Relaxed surfaces of PtCrSbO6 (P42nm)

Miller indices refer to the conventional cell with roughly a = 4.6 Å, c = 9.4 Å. A slab's termination, or an adsorbate's site, needn't be the most stable one. Unless it was free, the lattice is the bulk crystal's, which may come from another functional.

A (110) slab with CO added as an adsorbate (1 C, 12 Cr, 73 O, 12 Pt and 12 Sb atoms, net moment 0.4 μB), relaxed in r2SCAN with the first 66 atoms held:
110
Lattice="6.4728 0 0 0 18.5916 0 0 0 23.2714" pbc="T T F"
O 3.236 3.133 5.859
O 3.236 9.237 5.898
O 3.236 12.428 5.859
O 3.236 18.533 5.898
O 3.236 6.292 5.986
O 3.236 15.587 5.986
Sb 3.236 1.53 7.011
O 1.207 1.594 7
O 5.266 1.594 7
O 1.223 4.635 7.046
O 5.25 4.635 7.046
O 1.244 7.69 6.955
Cr 3.236 7.725 7.018
O 5.229 7.69 6.955
Pt 0 9.279 6.999
Sb 3.236 10.826 7.011
O 1.207 10.889 7
O 5.266 10.889 7
O 1.223 13.931 7.046
O 5.25 13.931 7.046
O 1.244 16.986 6.955
Cr 3.236 17.021 7.018
O 5.229 16.986 6.955
Pt 0 18.575 6.999
Pt 3.236 4.656 7.137
Pt 3.236 13.952 7.137
Cr 0 3.056 7.247
Cr 0 12.352 7.247
Sb 0 6.185 7.256
Sb 0 15.48 7.256
O 3.236 3.049 8.386
O 3.236 6.264 8.407
O 3.236 9.267 8.363
O 3.236 12.345 8.386
O 3.236 15.56 8.407
O 3.236 18.563 8.363
O 0 0.005 9.149
O 0 3.084 9.134
O 0 9.301 9.149
O 0 12.38 9.134
O 0 6.235 9.169
O 0 15.531 9.169
Pt 3.236 0.004 10.386
Sb 0 1.509 10.386
O 1.985 1.59 10.386
O 4.488 1.59 10.386
Cr 3.236 3.091 10.386
Pt 0 4.646 10.386
O 1.996 4.646 10.386
O 4.477 4.646 10.386
Sb 3.236 6.212 10.386
O 1.966 7.747 10.386
O 4.507 7.747 10.386
Cr 0 7.797 10.386
Pt 3.236 9.3 10.386
Sb 0 10.805 10.386
O 1.985 10.885 10.386
O 4.488 10.885 10.386
Cr 3.236 12.386 10.386
Pt 0 13.942 10.386
O 1.996 13.941 10.386
O 4.477 13.941 10.386
Sb 3.236 15.507 10.386
O 1.966 17.043 10.386
O 4.507 17.043 10.386
Cr 0 17.093 10.386
O 6.466 3.081 11.633
O 6.442 6.221 11.617
O 6.363 9.294 11.613
O 6.434 12.388 11.639
O 6.463 15.525 11.608
O 6.467 18.58 11.614
O 3.267 3.022 12.371
O 3.39 6.253 12.382
O 3.367 12.385 12.356
O 3.27 15.558 12.374
O 3.248 18.559 12.405
O 3.367 9.305 12.476
Cr 0.007 3.049 13.519
Sb 0.021 6.16 13.542
O 1.355 7.668 13.466
O 1.291 10.933 13.471
Cr 0.01 12.373 13.519
Sb 0.014 15.494 13.522
Pt 3.257 4.625 13.646
Pt 3.254 13.971 13.641
Sb 3.239 1.518 13.749
O 1.212 1.582 13.747
O 1.25 4.6 13.658
Cr 3.274 7.636 13.723
Sb 3.303 10.895 13.657
O 1.238 13.925 13.679
O 5.267 1.593 13.795
O 5.263 4.601 13.753
Pt 0.208 9.28 13.798
O 5.267 13.938 13.782
O 1.253 17 13.777
Cr 3.25 17.023 13.766
O 5.231 16.982 13.836
Pt 0 18.579 13.774
O 5.351 7.723 14.006
O 5.34 10.845 13.985
O 3.203 6.208 14.83
O 3.175 15.576 14.808
O 3.205 3.108 14.911
O 3.223 12.405 14.9
O 3.243 18.532 14.877
O 2.724 9.318 15.037
C 1.407 9.286 15.475
O 1.077 9.227 16.603

A (110) slab with CO added as an adsorbate (1 C, 12 Cr, 73 O, 12 Pt and 12 Sb atoms, net moment 2 μB), relaxed in r2SCAN with the first 66 atoms held:
110
Lattice="6.4728 0 0 0 18.5916 0 0 0 23.2714" pbc="T T F"
O 3.236 3.133 5.859
O 3.236 9.237 5.898
O 3.236 12.428 5.859
O 3.236 18.533 5.898
O 3.236 6.292 5.986
O 3.236 15.587 5.986
Sb 3.236 1.53 7.011
O 1.207 1.594 7
O 5.266 1.594 7
O 1.223 4.635 7.046
O 5.25 4.635 7.046
O 1.244 7.69 6.955
Cr 3.236 7.725 7.018
O 5.229 7.69 6.955
Pt 0 9.279 6.999
Sb 3.236 10.826 7.011
O 1.207 10.889 7
O 5.266 10.889 7
O 1.223 13.931 7.046
O 5.25 13.931 7.046
O 1.244 16.986 6.955
Cr 3.236 17.021 7.018
O 5.229 16.986 6.955
Pt 0 18.575 6.999
Pt 3.236 4.656 7.137
Pt 3.236 13.952 7.137
Cr 0 3.056 7.247
Cr 0 12.352 7.247
Sb 0 6.185 7.256
Sb 0 15.48 7.256
O 3.236 3.049 8.386
O 3.236 6.264 8.407
O 3.236 9.267 8.363
O 3.236 12.345 8.386
O 3.236 15.56 8.407
O 3.236 18.563 8.363
O 0 0.005 9.149
O 0 3.084 9.134
O 0 9.301 9.149
O 0 12.38 9.134
O 0 6.235 9.169
O 0 15.531 9.169
Pt 3.236 0.004 10.386
Sb 0 1.509 10.386
O 1.985 1.59 10.386
O 4.488 1.59 10.386
Cr 3.236 3.091 10.386
Pt 0 4.646 10.386
O 1.996 4.646 10.386
O 4.477 4.646 10.386
Sb 3.236 6.212 10.386
O 1.966 7.747 10.386
O 4.507 7.747 10.386
Cr 0 7.797 10.386
Pt 3.236 9.3 10.386
Sb 0 10.805 10.386
O 1.985 10.885 10.386
O 4.488 10.885 10.386
Cr 3.236 12.386 10.386
Pt 0 13.942 10.386
O 1.996 13.941 10.386
O 4.477 13.941 10.386
Sb 3.236 15.507 10.386
O 1.966 17.043 10.386
O 4.507 17.043 10.386
Cr 0 17.093 10.386
O 0 3.085 11.646
O 0 6.242 11.596
O 0.001 9.287 11.621
O 0 12.381 11.639
O 0 15.527 11.602
O 0 18.572 11.606
O 3.239 3.061 12.385
O 3.236 6.272 12.367
O 3.236 9.275 12.413
O 3.234 12.35 12.39
O 3.236 15.562 12.366
O 3.238 18.554 12.405
Sb 0.005 6.206 13.5
Cr 6.471 12.364 13.526
Sb 6.471 15.482 13.512
Cr 0 3.073 13.622
Pt 3.238 4.669 13.634
Pt 3.235 13.959 13.638
Sb 3.237 1.53 13.738
O 1.219 1.575 13.698
O 5.255 1.574 13.697
O 1.229 4.663 13.704
O 5.249 4.667 13.709
O 1.222 13.937 13.733
O 5.248 13.937 13.73
O 1.244 7.709 13.809
Cr 3.243 7.738 13.754
O 5.228 7.705 13.808
Pt 6.472 9.3 13.784
Sb 3.235 10.836 13.769
O 1.209 10.904 13.789
O 5.262 10.905 13.786
O 1.244 16.984 13.815
Cr 3.235 17.025 13.753
O 5.228 16.986 13.814
Pt 0.001 18.572 13.752
O 3.22 6.304 14.789
O 3.24 15.594 14.789
O 3.239 3.129 14.91
O 3.242 9.246 14.88
O 3.235 12.438 14.92
O 3.234 18.543 14.871
C 6.465 3.022 15.725
O 6.454 2.952 16.845

A (110) slab with CO added as an adsorbate (1 C, 12 Cr, 73 O, 12 Pt and 12 Sb atoms), relaxed in r2SCAN with the first 66 atoms held:
110
Lattice="6.4728 0 0 0 18.5916 0 0 0 23.2714" pbc="T T F"
O 3.236 3.133 5.859
O 3.236 9.237 5.898
O 3.236 12.428 5.859
O 3.236 18.533 5.898
O 3.236 6.292 5.986
O 3.236 15.587 5.986
Sb 3.236 1.53 7.011
O 1.207 1.594 7
O 5.266 1.594 7
O 1.223 4.635 7.046
O 5.25 4.635 7.046
O 1.244 7.69 6.955
Cr 3.236 7.725 7.018
O 5.229 7.69 6.955
Pt 0 9.279 6.999
Sb 3.236 10.826 7.011
O 1.207 10.889 7
O 5.266 10.889 7
O 1.223 13.931 7.046
O 5.25 13.931 7.046
O 1.244 16.986 6.955
Cr 3.236 17.021 7.018
O 5.229 16.986 6.955
Pt 0 18.575 6.999
Pt 3.236 4.656 7.137
Pt 3.236 13.952 7.137
Cr 0 3.056 7.247
Cr 0 12.352 7.247
Sb 0 6.185 7.256
Sb 0 15.48 7.256
O 3.236 3.049 8.386
O 3.236 6.264 8.407
O 3.236 9.267 8.363
O 3.236 12.345 8.386
O 3.236 15.56 8.407
O 3.236 18.563 8.363
O 0 0.005 9.149
O 0 3.084 9.134
O 0 9.301 9.149
O 0 12.38 9.134
O 0 6.235 9.169
O 0 15.531 9.169
Pt 3.236 0.004 10.386
Sb 0 1.509 10.386
O 1.985 1.59 10.386
O 4.488 1.59 10.386
Cr 3.236 3.091 10.386
Pt 0 4.646 10.386
O 1.996 4.646 10.386
O 4.477 4.646 10.386
Sb 3.236 6.212 10.386
O 1.966 7.747 10.386
O 4.507 7.747 10.386
Cr 0 7.797 10.386
Pt 3.236 9.3 10.386
Sb 0 10.805 10.386
O 1.985 10.885 10.386
O 4.488 10.885 10.386
Cr 3.236 12.386 10.386
Pt 0 13.942 10.386
O 1.996 13.941 10.386
O 4.477 13.941 10.386
Sb 3.236 15.507 10.386
O 1.966 17.043 10.386
O 4.507 17.043 10.386
Cr 0 17.093 10.386
O 6.425 3.069 11.616
O 6.436 9.297 11.599
O 6.458 12.381 11.642
O 6.461 15.527 11.601
O 6.46 18.577 11.613
O 6.451 6.221 11.654
O 3.368 3.026 12.379
O 3.258 6.251 12.383
O 3.337 9.354 12.391
O 3.266 12.367 12.393
O 3.26 15.562 12.366
O 3.247 18.547 12.411
O 1.251 4.482 13.441
Cr 6.447 3.041 13.493
O 1.325 7.853 13.456
Cr 6.461 12.375 13.532
Sb 6.46 15.487 13.511
Pt 3.218 4.571 13.593
Sb 0.081 6.165 13.646
Cr 3.207 7.876 13.595
Pt 3.226 13.973 13.644
O 1.203 1.567 13.695
Pt 0.006 9.315 13.725
O 1.216 10.92 13.706
O 1.213 13.943 13.713
Sb 3.224 1.48 13.772
O 5.24 1.567 13.837
O 5.252 4.617 13.811
O 5.217 7.702 13.793
Sb 3.237 10.888 13.778
O 5.239 13.944 13.757
O 1.238 16.984 13.763
Cr 3.227 17.008 13.762
Pt 6.46 18.569 13.772
O 5.256 10.916 13.877
O 5.216 16.976 13.857
O 3.178 9.253 14.832
O 3.184 15.591 14.803
O 3.157 3.09 14.89
O 2.846 6.215 14.948
O 3.194 12.467 14.941
O 3.198 18.499 14.895
C 1.65 6.229 15.501
O 1.306 6.313 16.624

A (110) slab (12 Cr, 72 O, 12 Pt and 12 Sb atoms, net moment 2 μB), relaxed in r2SCAN with the first 66 atoms held:
108
Lattice="6.4728 0 0 0 18.5916 0 0 0 23.2714" pbc="T T F"
O 3.236 3.133 5.859
O 3.236 9.237 5.898
O 3.236 12.428 5.859
O 3.236 18.533 5.898
O 3.236 6.292 5.986
O 3.236 15.587 5.986
Sb 3.236 1.53 7.011
O 1.207 1.594 7
O 5.266 1.594 7
O 1.223 4.635 7.046
O 5.25 4.635 7.046
O 1.244 7.69 6.955
Cr 3.236 7.725 7.018
O 5.229 7.69 6.955
Pt 0 9.279 6.999
Sb 3.236 10.826 7.011
O 1.207 10.889 7
O 5.266 10.889 7
O 1.223 13.931 7.046
O 5.25 13.931 7.046
O 1.244 16.986 6.955
Cr 3.236 17.021 7.018
O 5.229 16.986 6.955
Pt 0 18.575 6.999
Pt 3.236 4.656 7.137
Pt 3.236 13.952 7.137
Cr 0 3.056 7.247
Cr 0 12.352 7.247
Sb 0 6.185 7.256
Sb 0 15.48 7.256
O 3.236 3.049 8.386
O 3.236 6.264 8.407
O 3.236 9.267 8.363
O 3.236 12.345 8.386
O 3.236 15.56 8.407
O 3.236 18.563 8.363
O 0 0.005 9.149
O 0 3.084 9.134
O 0 9.301 9.149
O 0 12.38 9.134
O 0 6.235 9.169
O 0 15.531 9.169
Pt 3.236 0.004 10.386
Sb 0 1.509 10.386
O 1.985 1.59 10.386
O 4.488 1.59 10.386
Cr 3.236 3.091 10.386
Pt 0 4.646 10.386
O 1.996 4.646 10.386
O 4.477 4.646 10.386
Sb 3.236 6.212 10.386
O 1.966 7.747 10.386
O 4.507 7.747 10.386
Cr 0 7.797 10.386
Pt 3.236 9.3 10.386
Sb 0 10.805 10.386
O 1.985 10.885 10.386
O 4.488 10.885 10.386
Cr 3.236 12.386 10.386
Pt 0 13.942 10.386
O 1.996 13.941 10.386
O 4.477 13.941 10.386
Sb 3.236 15.507 10.386
O 1.966 17.043 10.386
O 4.507 17.043 10.386
Cr 0 17.093 10.386
O 0.001 3.085 11.638
O 0.007 6.235 11.605
O 0.001 9.286 11.619
O 0.002 12.381 11.639
O 0.003 15.528 11.601
O 6.471 18.582 11.615
O 3.227 3.054 12.386
O 3.232 6.27 12.364
O 3.237 9.276 12.41
O 3.245 12.35 12.387
O 3.243 15.566 12.364
O 3.235 18.57 12.409
Cr 6.471 3.068 13.526
Sb 6.466 6.193 13.516
Cr 0.006 12.364 13.527
Sb 0.009 15.488 13.512
Pt 3.233 4.663 13.635
Pt 3.244 13.96 13.635
O 1.217 4.645 13.739
O 5.246 4.641 13.717
O 1.231 13.938 13.722
O 5.258 13.941 13.733
Sb 3.236 1.538 13.761
O 1.208 1.603 13.781
O 5.264 1.601 13.772
O 1.245 7.691 13.824
Cr 3.229 7.733 13.76
O 5.231 7.707 13.801
Pt 0.006 9.292 13.784
Sb 3.242 10.835 13.763
O 1.216 10.902 13.79
O 5.27 10.899 13.782
O 1.246 16.997 13.807
Cr 3.246 17.029 13.755
O 5.233 16.991 13.809
Pt 0.001 18.587 13.775
O 3.287 6.298 14.785
O 3.214 15.595 14.785
O 3.239 3.139 14.914
O 3.229 9.242 14.874
O 3.245 12.437 14.914
O 3.246 18.538 14.873

A (110) slab (12 Cr, 72 O, 12 Pt and 12 Sb atoms), relaxed in HSE06+D4 with the first 66 atoms held:
108
Lattice="6.4728 0 0 0 18.5916 0 0 0 23.2714" pbc="T T F"
O 3.236 3.133 5.859
O 3.236 9.237 5.898
O 3.236 12.428 5.859
O 3.236 18.533 5.898
O 3.236 6.292 5.986
O 3.236 15.587 5.986
Sb 3.236 1.53 7.011
O 1.207 1.594 7
O 5.266 1.594 7
O 1.223 4.635 7.046
O 5.25 4.635 7.046
O 1.244 7.69 6.955
Cr 3.236 7.725 7.018
O 5.229 7.69 6.955
Pt 0 9.279 6.999
Sb 3.236 10.826 7.011
O 1.207 10.889 7
O 5.266 10.889 7
O 1.223 13.931 7.046
O 5.25 13.931 7.046
O 1.244 16.986 6.955
Cr 3.236 17.021 7.018
O 5.229 16.986 6.955
Pt 0 18.575 6.999
Pt 3.236 4.656 7.137
Pt 3.236 13.952 7.137
Cr 0 3.056 7.247
Cr 0 12.352 7.247
Sb 0 6.185 7.256
Sb 0 15.48 7.256
O 3.236 3.049 8.386
O 3.236 6.264 8.407
O 3.236 9.267 8.363
O 3.236 12.345 8.386
O 3.236 15.56 8.407
O 3.236 18.563 8.363
O 0 0.005 9.149
O 0 3.084 9.134
O 0 9.301 9.149
O 0 12.38 9.134
O 0 6.235 9.169
O 0 15.531 9.169
Pt 3.236 0.004 10.386
Sb 0 1.509 10.386
O 1.985 1.59 10.386
O 4.488 1.59 10.386
Cr 3.236 3.091 10.386
Pt 0 4.646 10.386
O 1.996 4.646 10.386
O 4.477 4.646 10.386
Sb 3.236 6.212 10.386
O 1.966 7.747 10.386
O 4.507 7.747 10.386
Cr 0 7.797 10.386
Pt 3.236 9.3 10.386
Sb 0 10.805 10.386
O 1.985 10.885 10.386
O 4.488 10.885 10.386
Cr 3.236 12.386 10.386
Pt 0 13.942 10.386
O 1.996 13.941 10.386
O 4.477 13.941 10.386
Sb 3.236 15.507 10.386
O 1.966 17.043 10.386
O 4.507 17.043 10.386
Cr 0 17.093 10.386
O 0.001 3.093 11.618
O 0 6.22 11.579
O 0.001 9.292 11.601
O 6.472 12.389 11.618
O 0 15.516 11.579
O 0 18.588 11.601
O 3.225 6.257 12.349
O 3.244 15.552 12.349
O 3.224 3.062 12.377
O 3.244 9.283 12.386
O 3.245 12.359 12.377
O 3.232 18.579 12.387
Cr 6.472 3.054 13.502
Sb 6.466 6.188 13.472
Cr 0.002 12.35 13.502
Sb 0.006 15.484 13.471
Pt 3.234 4.657 13.604
Pt 3.24 13.953 13.604
Sb 3.235 1.53 13.72
O 1.206 1.588 13.731
O 5.264 1.589 13.719
O 5.247 4.649 13.681
O 1.219 4.657 13.704
Cr 3.224 7.729 13.727
Pt 0.004 9.283 13.735
Sb 3.239 10.826 13.717
O 1.211 10.886 13.72
O 5.268 10.883 13.73
O 1.226 13.947 13.686
O 5.255 13.952 13.7
Cr 3.246 17.024 13.722
Pt 6.471 18.579 13.735
O 1.235 7.675 13.778
O 5.243 7.686 13.773
O 1.232 16.98 13.774
O 5.24 16.972 13.774
O 3.306 6.296 14.741
O 3.195 15.592 14.743
O 3.215 9.239 14.824
O 3.251 18.535 14.825
O 3.239 3.133 14.862
O 3.238 12.429 14.862

A (110) slab with CO added as an adsorbate (1 C, 12 Cr, 73 O, 12 Pt and 12 Sb atoms), relaxed in HSE06+D4 with the first 66 atoms held:
110
Lattice="6.4728 0 0 0 18.5916 0 0 0 23.2714" pbc="T T F"
O 3.236 3.133 5.859
O 3.236 9.237 5.898
O 3.236 12.428 5.859
O 3.236 18.533 5.898
O 3.236 6.292 5.986
O 3.236 15.587 5.986
Sb 3.236 1.53 7.011
O 1.207 1.594 7
O 5.266 1.594 7
O 1.223 4.635 7.046
O 5.25 4.635 7.046
O 1.244 7.69 6.955
Cr 3.236 7.725 7.018
O 5.229 7.69 6.955
Pt 0 9.279 6.999
Sb 3.236 10.826 7.011
O 1.207 10.889 7
O 5.266 10.889 7
O 1.223 13.931 7.046
O 5.25 13.931 7.046
O 1.244 16.986 6.955
Cr 3.236 17.021 7.018
O 5.229 16.986 6.955
Pt 0 18.575 6.999
Pt 3.236 4.656 7.137
Pt 3.236 13.952 7.137
Cr 0 3.056 7.247
Cr 0 12.352 7.247
Sb 0 6.185 7.256
Sb 0 15.48 7.256
O 3.236 3.049 8.386
O 3.236 6.264 8.407
O 3.236 9.267 8.363
O 3.236 12.345 8.386
O 3.236 15.56 8.407
O 3.236 18.563 8.363
O 0 0.005 9.149
O 0 3.084 9.134
O 0 9.301 9.149
O 0 12.38 9.134
O 0 6.235 9.169
O 0 15.531 9.169
Pt 3.236 0.004 10.386
Sb 0 1.509 10.386
O 1.985 1.59 10.386
O 4.488 1.59 10.386
Cr 3.236 3.091 10.386
Pt 0 4.646 10.386
O 1.996 4.646 10.386
O 4.477 4.646 10.386
Sb 3.236 6.212 10.386
O 1.966 7.747 10.386
O 4.507 7.747 10.386
Cr 0 7.797 10.386
Pt 3.236 9.3 10.386
Sb 0 10.805 10.386
O 1.985 10.885 10.386
O 4.488 10.885 10.386
Cr 3.236 12.386 10.386
Pt 0 13.942 10.386
O 1.996 13.941 10.386
O 4.477 13.941 10.386
Sb 3.236 15.507 10.386
O 1.966 17.043 10.386
O 4.507 17.043 10.386
Cr 0 17.093 10.386
O 0.002 3.09 11.615
O 6.449 6.212 11.592
O 6.36 9.297 11.595
O 6.442 12.395 11.617
O 6.468 15.514 11.587
O 6.469 18.583 11.6
O 3.253 3.018 12.339
O 3.369 12.398 12.341
O 3.37 6.236 12.358
O 3.351 9.325 12.441
O 3.282 15.565 12.36
O 3.23 18.56 12.381
O 1.28 10.924 13.446
Cr 0.011 3.047 13.502
Sb 0.028 6.156 13.497
O 1.342 7.644 13.494
Cr 0.006 12.359 13.492
Sb 0.022 15.489 13.483
Pt 3.261 4.626 13.619
Sb 3.294 10.894 13.614
O 1.239 13.932 13.63
Pt 3.256 13.969 13.599
Sb 3.241 1.529 13.668
O 1.214 1.562 13.719
O 5.266 1.579 13.72
O 1.247 4.625 13.665
O 5.272 4.622 13.708
Cr 3.289 7.625 13.693
O 5.269 13.956 13.745
Pt 6.468 18.573 13.737
Pt 0.209 9.267 13.756
O 1.236 16.991 13.775
Cr 3.256 17.023 13.78
O 5.24 16.954 13.817
O 5.33 10.831 13.908
O 5.386 7.696 13.976
O 3.069 15.576 14.74
O 3.232 6.179 14.81
O 3.219 12.408 14.838
O 3.317 18.51 14.796
O 3.22 3.087 14.852
O 2.721 9.351 14.984
C 1.417 9.3 15.42
O 1.083 9.242 16.542
